Relaxed crystal structures

Co2Ti3O8 (R-3m), relaxed in r2SCAN+U:
{"group": "R-3m", "cell": {"a": 5.976, "c": 14.232}, "sites": [["Co", "6c", 0, 0, 0.3844], ["Ti", "9d", 0.5, 0, 0.5], ["O", "6c", 0, 0, 0.2427], ["O", "18h", 0.8222, 0.1778, 0.4307]]}

CuTi2O5 (Cmcm), relaxed in r2SCAN+U:
{"group": "Cmcm", "cell": {"a": 3.732, "b": 9.7, "c": 10.094}, "sites": [["Cu", "4c", 0, 0.2088, 0.25], ["Ti", "8f", 0, 0.1316, 0.5645], ["O", "4c", 0, 0.7745, 0.25], ["O", "8f", 0, 0.0471, 0.1118], ["O", "8f", 0, 0.316, 0.0614]]}

CuTi2O5 (C2/m), relaxed in r2SCAN+U:
{"group": "C2/m", "cell": {"a": 9.767, "b": 3.75, "c": 10.028, "beta": 94.4}, "sites": [["Cu", "4i", 0.1809, 0, 0.263], ["Ti", "4i", 0.1371, 0, 0.5753], ["Ti", "4i", 0.1345, 0, 0.9369], ["O", "4i", 0.7876, 0, 0.2426], ["O", "4i", 0.0531, 0, 0.1141], ["O", "4i", 0.0404, 0, 0.3896], ["O", "4i", 0.3205, 0, 0.0526], ["O", "4i", 0.3049, 0, 0.4334]]}

TiNb2O7 (C2/m), relaxed in r2SCAN+U:
{"group": "C2/m", "cell": {"a": 20.445, "b": 3.762, "c": 12.019, "beta": 119.51}, "sites": [["Ti", "2a", 0, 0, 0], ["Nb", "4i", 0.1761, 0, -0.0173], ["Nb", "4i", 0.1058, 0, 0.3639], ["Nb", "4i", 0.2909, 0, 0.3562], ["Ti", "4i", 0.9256, 0, 0.3725], ["O", "2b", 0, 0.5, 0], ["O", "4i", 0.7085, 0, 0.001], ["O", "4i", 0.6275, 0, 0.4193], ["O", "4i", 0.8257, 0, 0.4004], ["O", "4i", 0.4027, 0, 0.3776], ["O", "4i", 0.0991, 0, 0.0124], ["O", "4i", 0.0484, 0, 0.1967], ["O", "4i", 0.2468, 0, 0.1876], ["O", "4i", 0.8781, 0, 0.1974], ["O", "4i", 0.2078, 0, 0.3807], ["O", "4i", 0.0266, 0, 0.421]]}
